Relaxed structures from a DFT study of P on Ga's site at the As core of the 90° Shockley partial in GaAs (F-43m)

They can include metastable forms and reference structures, such as a clean host or a free molecule. Learned potentials proposed many of the starting structures, and made any amorphous part.

The defect in the perfect supercell (As288Ga287P), relaxed in r2SCAN:
576
Lattice="20.8284 -19.6372 0 20.8284 19.6372 0 0 0 16.0337" pbc="T T T"
As 20.828 -17.182 0
Ga 23.142 -16.365 0
As 16.199 -13.908 0.001
As 23.142 -13.91 0.001
Ga 18.514 -13.09 0
Ga 25.456 -13.092 0
As 11.571 -10.635 0
As 18.514 -10.636 0
As 25.455 -10.637 0.001
Ga 13.885 -9.818 0
Ga 20.828 -9.818 0
Ga 27.769 -9.82 0
As 13.885 -7.363 0
As 20.826 -7.364 0
As 27.762 -7.365 0.004
Ga 9.257 -6.545 0
Ga 16.199 -6.545 0
Ga 23.14 -6.546 0
Ga 30.073 -6.543 0.01
As 9.257 -4.091 0
As 16.2 -4.091 0
As 23.142 -4.091 0
As 37.03 -4.09 0.002
Ga 4.629 -3.272 0
Ga 11.571 -3.273 0
Ga 18.514 -3.274 0
Ga 25.456 -3.272 0
Ga 32.394 -3.26 0.01
As 4.628 -0.818 0
As 11.572 -0.818 0
As 18.515 -0.82 0
As 25.457 -0.818 0
As 32.397 -0.808 0.004
As 39.344 -0.817 0
Ga 0.001 0.001 0.001
Ga 6.943 -0.001 0
Ga 13.886 -0.001 0
Ga 20.829 -0.001 0
Ga 27.771 0.001 0
Ga 34.714 0.003 0
As 6.942 2.454 0
As 13.886 2.454 0
As 20.829 2.454 0
As 27.771 2.455 0
As 34.714 2.457 0.001
Ga 9.257 3.271 0
Ga 16.201 3.27 0
Ga 23.143 3.272 0
Ga 30.085 3.276 0
Ga 37.029 3.276 0
As 9.256 5.725 0
As 16.202 5.724 0.001
As 23.144 5.727 0
As 30.085 5.73 0
Ga 11.571 6.542 0.001
Ga 18.515 6.544 0
Ga 25.457 6.546 0
Ga 32.4 6.547 0
As 11.571 8.998 0.002
As 18.516 8.999 0.002
As 25.458 9.001 0
Ga 13.892 9.794 0.009
Ga 20.831 9.819 0
Ga 27.771 9.82 0
As 20.832 12.273 0.001
As 27.772 12.274 0
Ga 16.224 13.094 0.008
Ga 23.145 13.091 0
As 23.143 15.546 0
Ga 18.517 16.366 0.001
As 13.928 12.241 0.058
Ga 19.671 -16.364 2.004
As 19.67 -13.91 2.004
As 26.614 -13.91 2.004
Ga 15.042 -13.089 2.005
Ga 21.984 -13.092 2.005
As 15.042 -10.635 2.004
As 21.984 -10.638 2.005
As 28.927 -10.638 2.004
Ga 10.414 -9.817 2.004
Ga 17.357 -9.818 2.004
Ga 24.297 -9.819 2.005
As 10.415 -7.363 2.004
As 17.356 -7.363 2.004
As 24.292 -7.365 2.006
As 31.243 -7.366 2.003
Ga 12.728 -6.545 2.004
Ga 19.67 -6.546 2.004
Ga 26.605 -6.547 2.006
Ga 33.555 -6.545 2.016
As 5.786 -4.09 2.004
As 12.729 -4.091 2.004
As 19.671 -4.092 2.004
As 26.613 -4.091 2.004
As 33.559 -4.09 2.003
Ga 8.1 -3.273 2.004
Ga 15.043 -3.273 2.004
Ga 21.985 -3.273 2.004
Ga 28.927 -3.272 2.005
Ga 35.873 -3.27 2.006
As 1.159 -0.818 2.005
As 8.1 -0.819 2.004
As 15.043 -0.819 2.004
As 21.986 -0.819 2.004
As 28.928 -0.817 2.005
As 35.871 -0.817 2.004
Ga 3.472 0 2.005
Ga 10.414 -0.001 2.004
Ga 17.357 -0.001 2.004
Ga 24.3 0 2.004
Ga 31.24 0.01 2.007
Ga 38.186 0.001 2.004
As 3.472 2.455 2.004
As 10.414 2.453 2.004
As 17.358 2.453 2.005
As 24.3 2.454 2.004
As 31.24 2.463 2.007
As 38.185 2.455 2.004
Ga 5.786 3.273 2.004
Ga 12.729 3.271 2.005
Ga 19.672 3.272 2.004
Ga 26.614 3.273 2.004
Ga 33.556 3.276 2.005
As 12.73 5.725 2.005
As 19.672 5.726 2.005
As 26.615 5.728 2.004
As 33.557 5.73 2.005
Ga 8.1 6.544 2.004
Ga 15.048 6.535 2.011
Ga 21.986 6.545 2.004
Ga 28.928 6.548 2.004
As 15.049 8.987 2.013
As 21.987 9 2.005
As 28.928 9.002 2.004
Ga 10.413 9.816 2.006
Ga 17.36 9.817 2.006
Ga 24.301 9.819 2.005
As 17.371 12.272 2.013
As 24.302 12.273 2.005
Ga 19.683 13.091 2.012
Ga 26.615 13.092 2.004
As 19.674 15.546 2.005
Ga 21.987 16.365 2.005
As 20.828 -17.182 4.008
Ga 23.143 -16.364 4.008
As 16.199 -13.909 4.009
As 23.142 -13.91 4.008
Ga 18.513 -13.091 4.009
Ga 25.456 -13.091 4.008
As 11.571 -10.635 4.008
As 18.513 -10.637 4.009
As 25.456 -10.637 4.008
Ga 13.885 -9.817 4.008
Ga 20.827 -9.819 4.009
Ga 27.77 -9.818 4.008
As 13.884 -7.363 4.008
As 20.824 -7.365 4.01
As 27.769 -7.364 4.008
Ga 9.258 -6.545 4.008
Ga 16.198 -6.545 4.008
Ga 23.137 -6.546 4.01
Ga 30.084 -6.546 4.008
As 9.258 -4.091 4.008
As 16.2 -4.091 4.008
As 23.142 -4.091 4.009
As 30.086 -4.091 4.007
As 37.029 -4.091 4.009
Ga 4.63 -3.272 4.009
Ga 11.572 -3.273 4.008
Ga 18.514 -3.274 4.008
Ga 25.456 -3.273 4.008
Ga 32.399 -3.271 4.008
As 4.63 -0.818 4.009
As 11.572 -0.819 4.008
As 18.515 -0.82 4.008
As 25.456 -0.818 4.009
As 32.399 -0.816 4.008
As 39.343 -0.818 4.009
Ga 0.001 0 4.008
Ga 6.944 0 4.008
Ga 13.886 -0.001 4.008
Ga 20.828 -0.001 4.008
Ga 27.77 0.001 4.008
Ga 34.713 0.001 4.009
As 6.943 2.455 4.008
As 13.887 2.453 4.009
As 20.829 2.454 4.008
As 27.771 2.456 4.009
As 34.713 2.456 4.008
Ga 9.257 3.272 4.008
Ga 16.203 3.266 4.012
Ga 23.143 3.273 4.008
Ga 30.084 3.279 4.01
Ga 37.028 3.273 4.008
As 9.257 5.727 4.009
As 16.204 5.719 4.014
As 23.144 5.727 4.008
As 30.084 5.732 4.01
Ga 11.572 6.544 4.008
Ga 18.516 6.543 4.01
Ga 25.457 6.546 4.008
Ga 32.399 6.548 4.009
As 11.572 8.999 4.009
As 18.517 8.998 4.011
As 25.458 9.001 4.008
Ga 13.887 9.817 4.009
Ga 20.831 9.818 4.01
Ga 27.771 9.821 4.008
As 13.888 12.272 4.012
As 20.838 12.272 4.014
As 27.773 12.275 4.008
Ga 16.202 13.091 4.009
Ga 23.15 13.091 4.012
As 23.145 15.546 4.009
Ga 18.516 16.365 4.008
Ga 19.671 -16.364 6.013
As 19.671 -13.909 6.013
As 26.614 -13.91 6.012
Ga 15.042 -13.091 6.013
Ga 21.985 -13.091 6.013
As 15.042 -10.636 6.013
As 21.985 -10.637 6.013
As 28.928 -10.637 6.012
Ga 10.414 -9.817 6.013
Ga 17.355 -9.818 6.013
Ga 24.298 -9.818 6.012
As 10.415 -7.363 6.013
As 17.353 -7.364 6.012
As 24.297 -7.364 6.012
As 31.243 -7.364 6.011
Ga 12.728 -6.545 6.013
Ga 19.666 -6.546 6.012
Ga 26.612 -6.546 6.011
Ga 33.56 -6.547 6.014
As 5.787 -4.09 6.013
As 12.729 -4.091 6.013
As 19.67 -4.092 6.012
As 26.614 -4.091 6.012
As 33.557 -4.091 6.011
Ga 8.101 -3.272 6.013
Ga 15.043 -3.273 6.013
Ga 21.984 -3.273 6.012
Ga 28.928 -3.272 6.011
Ga 35.87 -3.272 6.012
As 1.158 -0.818 6.013
As 8.101 -0.818 6.013
As 15.043 -0.819 6.013
As 21.985 -0.819 6.012
As 28.928 -0.818 6.012
As 35.871 -0.818 6.012
Ga 3.472 0 6.013
Ga 10.415 0 6.013
Ga 17.359 -0.005 6.013
Ga 24.298 0.001 6.012
Ga 31.242 0.002 6.012
Ga 38.186 0.001 6.013
As 17.361 2.447 6.014
As 3.472 2.455 6.013
As 10.415 2.454 6.013
As 24.299 2.455 6.012
As 31.241 2.457 6.012
As 38.185 2.455 6.013
Ga 5.786 3.273 6.013
Ga 12.729 3.272 6.013
Ga 19.673 3.271 6.013
Ga 26.613 3.274 6.012
Ga 33.556 3.274 6.013
As 12.73 5.727 6.013
As 19.674 5.726 6.013
As 26.614 5.728 6.012
As 33.556 5.729 6.013
Ga 8.1 6.545 6.012
Ga 15.045 6.543 6.013
Ga 21.988 6.544 6.013
Ga 28.927 6.551 6.012
As 15.043 8.999 6.014
As 21.988 8.998 6.013
As 28.928 9.004 6.012
Ga 10.413 9.819 6.012
Ga 17.358 9.818 6.014
Ga 24.302 9.818 6.013
As 17.359 12.273 6.014
As 24.308 12.273 6.014
Ga 19.674 13.091 6.014
Ga 26.619 13.092 6.013
As 19.672 15.546 6.013
Ga 21.987 16.364 6.013
As 20.828 -17.182 8.017
Ga 23.143 -16.364 8.017
As 16.199 -13.909 8.017
As 23.142 -13.91 8.017
Ga 18.513 -13.091 8.017
Ga 25.456 -13.091 8.017
As 11.571 -10.635 8.017
As 18.513 -10.637 8.017
As 25.456 -10.637 8.017
Ga 13.885 -9.817 8.017
Ga 20.827 -9.819 8.016
Ga 27.77 -9.818 8.016
As 13.885 -7.363 8.017
As 20.823 -7.365 8.015
As 27.768 -7.364 8.016
Ga 9.259 -6.545 8.018
Ga 16.198 -6.545 8.017
Ga 23.136 -6.546 8.014
Ga 30.082 -6.546 8.013
As 9.258 -4.091 8.017
As 16.2 -4.091 8.017
As 23.141 -4.092 8.016
As 30.085 -4.091 8.016
As 37.029 -4.091 8.016
Ga 4.63 -3.272 8.017
Ga 11.572 -3.273 8.017
Ga 18.514 -3.275 8.017
Ga 25.455 -3.272 8.015
Ga 32.399 -3.27 8.013
As 4.63 -0.818 8.017
As 11.572 -0.819 8.017
As 18.515 -0.821 8.018
As 25.456 -0.818 8.016
As 32.398 -0.815 8.016
As 39.343 -0.818 8.017
Ga 0.001 0 8.017
Ga 6.944 0 8.017
Ga 13.886 -0.001 8.017
Ga 20.829 -0.001 8.017
Ga 27.77 0.001 8.015
Ga 34.713 0.001 8.016
As 6.943 2.455 8.017
As 13.887 2.453 8.017
As 20.83 2.453 8.017
As 27.771 2.456 8.016
As 34.713 2.456 8.017
Ga 9.257 3.272 8.017
Ga 16.202 3.268 8.015
Ga 23.144 3.272 8.017
Ga 30.083 3.28 8.014
Ga 37.028 3.274 8.017
As 9.257 5.727 8.017
As 16.203 5.721 8.015
As 23.144 5.727 8.018
As 30.084 5.733 8.015
Ga 11.572 6.544 8.017
Ga 18.516 6.544 8.017
Ga 25.458 6.546 8.017
Ga 32.399 6.548 8.016
As 11.572 8.999 8.016
As 18.516 8.999 8.017
As 25.458 9 8.018
Ga 13.887 9.817 8.019
Ga 20.83 9.818 8.017
Ga 27.772 9.82 8.018
As 13.887 12.273 8.017
As 20.835 12.273 8.015
As 27.774 12.274 8.018
Ga 16.201 13.091 8.019
Ga 23.148 13.091 8.015
As 23.145 15.546 8.017
Ga 18.516 16.365 8.017
Ga 19.671 -16.364 10.021
As 19.67 -13.91 10.021
As 26.614 -13.91 10.021
Ga 15.043 -13.089 10.021
Ga 21.984 -13.092 10.021
As 15.042 -10.635 10.021
As 21.984 -10.638 10.021
As 28.927 -10.638 10.021
Ga 10.414 -9.818 10.021
Ga 17.357 -9.818 10.021
Ga 24.297 -9.819 10.02
As 10.415 -7.363 10.022
As 17.356 -7.363 10.021
As 24.29 -7.365 10.017
As 31.239 -7.366 10.018
Ga 12.729 -6.545 10.021
Ga 19.67 -6.546 10.021
Ga 26.602 -6.546 10.016
Ga 33.548 -6.54 10.009
As 5.786 -4.091 10.021
As 12.729 -4.091 10.021
As 19.672 -4.092 10.021
As 26.612 -4.091 10.019
As 33.557 -4.087 10.018
Ga 8.1 -3.273 10.021
Ga 15.043 -3.273 10.021
Ga 21.985 -3.274 10.021
Ga 28.925 -3.271 10.018
Ga 35.873 -3.27 10.018
As 1.158 -0.818 10.021
As 8.1 -0.819 10.021
As 15.043 -0.819 10.021
As 21.986 -0.819 10.021
As 28.927 -0.816 10.019
As 35.871 -0.816 10.021
Ga 3.472 0 10.021
Ga 10.414 -0.001 10.021
Ga 17.358 -0.002 10.021
Ga 24.3 0 10.021
Ga 31.239 0.013 10.016
Ga 38.186 0.001 10.021
As 3.472 2.455 10.021
As 10.414 2.453 10.021
As 17.358 2.452 10.021
As 24.301 2.454 10.021
As 31.24 2.465 10.017
As 38.185 2.455 10.021
Ga 5.786 3.273 10.021
Ga 12.729 3.271 10.02
Ga 19.672 3.272 10.021
Ga 26.615 3.273 10.021
Ga 33.556 3.276 10.02
As 12.73 5.725 10.02
As 19.672 5.726 10.021
As 26.615 5.728 10.021
As 33.557 5.73 10.021
Ga 8.1 6.544 10.021
Ga 15.047 6.538 10.017
Ga 21.986 6.545 10.021
Ga 28.928 6.548 10.021
As 15.046 8.992 10.02
As 21.987 9 10.021
As 28.929 9.002 10.021
Ga 10.412 9.816 10.018
Ga 17.358 9.818 10.022
Ga 24.301 9.819 10.021
As 17.365 12.273 10.02
As 24.302 12.273 10.021
Ga 19.679 13.091 10.018
Ga 26.615 13.092 10.021
As 19.674 15.546 10.02
Ga 21.987 16.365 10.021
As 20.828 -17.182 12.025
Ga 23.142 -16.364 12.025
As 16.2 -13.907 12.025
As 23.141 -13.91 12.025
Ga 18.514 -13.09 12.025
Ga 25.455 -13.093 12.025
As 11.571 -10.636 12.025
As 18.514 -10.636 12.025
As 25.455 -10.638 12.024
Ga 13.885 -9.818 12.025
Ga 20.828 -9.818 12.025
Ga 27.768 -9.82 12.024
As 13.885 -7.363 12.025
As 20.827 -7.364 12.025
As 27.757 -7.365 12.018
Ga 9.258 -6.545 12.025
Ga 16.199 -6.545 12.025
Ga 23.14 -6.546 12.024
Ga 30.066 -6.542 12.009
As 9.257 -4.091 12.025
As 16.2 -4.091 12.025
As 23.142 -4.091 12.025
As 30.082 -4.088 12.024
As 37.03 -4.087 12.023
Ga 4.629 -3.273 12.025
Ga 11.571 -3.273 12.025
Ga 18.514 -3.274 12.025
Ga 25.456 -3.272 12.024
Ga 32.39 -3.254 12.009
As 4.629 -0.819 12.025
As 11.572 -0.818 12.025
As 18.515 -0.82 12.025
As 25.457 -0.818 12.025
As 32.395 -0.803 12.018
As 39.344 -0.816 12.025
Ga 0.001 0.001 12.025
Ga 6.943 -0.001 12.025
Ga 13.886 -0.001 12.025
Ga 20.829 -0.001 12.025
Ga 27.771 0.001 12.024
Ga 34.714 0.004 12.024
As 6.942 2.454 12.025
As 13.886 2.454 12.025
As 20.829 2.454 12.025
As 27.771 2.455 12.025
As 34.714 2.458 12.024
Ga 9.257 3.271 12.025
Ga 16.201 3.27 12.025
Ga 23.143 3.272 12.025
Ga 30.085 3.276 12.025
Ga 37.029 3.276 12.025
As 9.256 5.725 12.025
As 16.202 5.724 12.025
As 23.143 5.727 12.025
As 30.085 5.73 12.026
Ga 11.571 6.54 12.024
Ga 18.515 6.544 12.026
Ga 25.457 6.546 12.025
Ga 32.4 6.547 12.025
As 11.569 8.996 12.023
As 18.516 8.999 12.025
As 25.458 9.001 12.025
Ga 13.886 9.798 12.026
Ga 20.831 9.818 12.026
Ga 27.771 9.82 12.025
As 13.916 12.251 11.976
As 20.832 12.273 12.025
As 27.772 12.274 12.025
Ga 16.218 13.097 12.026
Ga 23.145 13.091 12.025
As 23.143 15.546 12.025
Ga 18.518 16.367 12.024
Ga 19.675 -16.358 14.03
As 19.673 -13.905 14.03
As 26.608 -13.917 14.029
Ga 15.042 -13.09 14.03
Ga 21.987 -13.089 14.03
As 15.042 -10.636 14.03
As 21.986 -10.635 14.03
As 28.919 -10.647 14.029
Ga 10.414 -9.817 14.03
Ga 17.356 -9.818 14.03
Ga 24.3 -9.818 14.03
As 10.414 -7.363 14.029
As 17.356 -7.364 14.029
As 24.298 -7.363 14.029
As 31.172 -7.392 14.023
Ga 12.728 -6.545 14.029
Ga 19.669 -6.546 14.029
Ga 26.612 -6.545 14.029
P 33.556 -6.544 14.031
As 5.786 -4.091 14.029
As 12.729 -4.091 14.029
As 19.671 -4.092 14.029
As 26.613 -4.091 14.029
As 33.559 -4.012 14.022
Ga 8.1 -3.272 14.029
Ga 15.043 -3.273 14.029
Ga 21.985 -3.273 14.029
Ga 28.925 -3.27 14.028
Ga 35.889 -3.256 14.029
As 1.156 -0.819 14.029
As 8.1 -0.818 14.029
As 15.043 -0.819 14.029
As 21.986 -0.819 14.029
As 28.928 -0.816 14.029
As 35.878 -0.805 14.029
Ga 3.47 -0.002 14.029
Ga 10.414 0 14.029
Ga 17.358 -0.002 14.03
Ga 24.3 0 14.029
Ga 31.242 0.004 14.029
Ga 38.191 0.011 14.03
As 3.468 2.451 14.029
As 10.414 2.454 14.029
As 17.358 2.452 14.03
As 24.3 2.454 14.029
As 31.242 2.458 14.03
As 38.19 2.463 14.029
Ga 5.782 3.268 14.029
Ga 12.729 3.271 14.029
Ga 19.672 3.271 14.03
Ga 26.614 3.273 14.029
Ga 33.557 3.274 14.03
As 12.729 5.726 14.03
As 19.673 5.726 14.03
As 26.614 5.728 14.03
As 33.557 5.729 14.03
Ga 8.092 6.537 14.029
Ga 15.045 6.539 14.03
Ga 21.987 6.545 14.03
Ga 28.928 6.548 14.03
As 15.047 8.995 14.031
As 21.987 9 14.03
As 28.928 9.002 14.029
Ga 10.406 9.796 14.029
Ga 17.361 9.815 14.03
Ga 24.301 9.819 14.03
As 17.363 12.27 14.032
As 24.302 12.273 14.03
Ga 19.677 13.091 14.03
Ga 26.615 13.092 14.03
As 19.672 15.545 14.03
Ga 21.986 16.364 14.03
As 30.084 -4.09 16.032
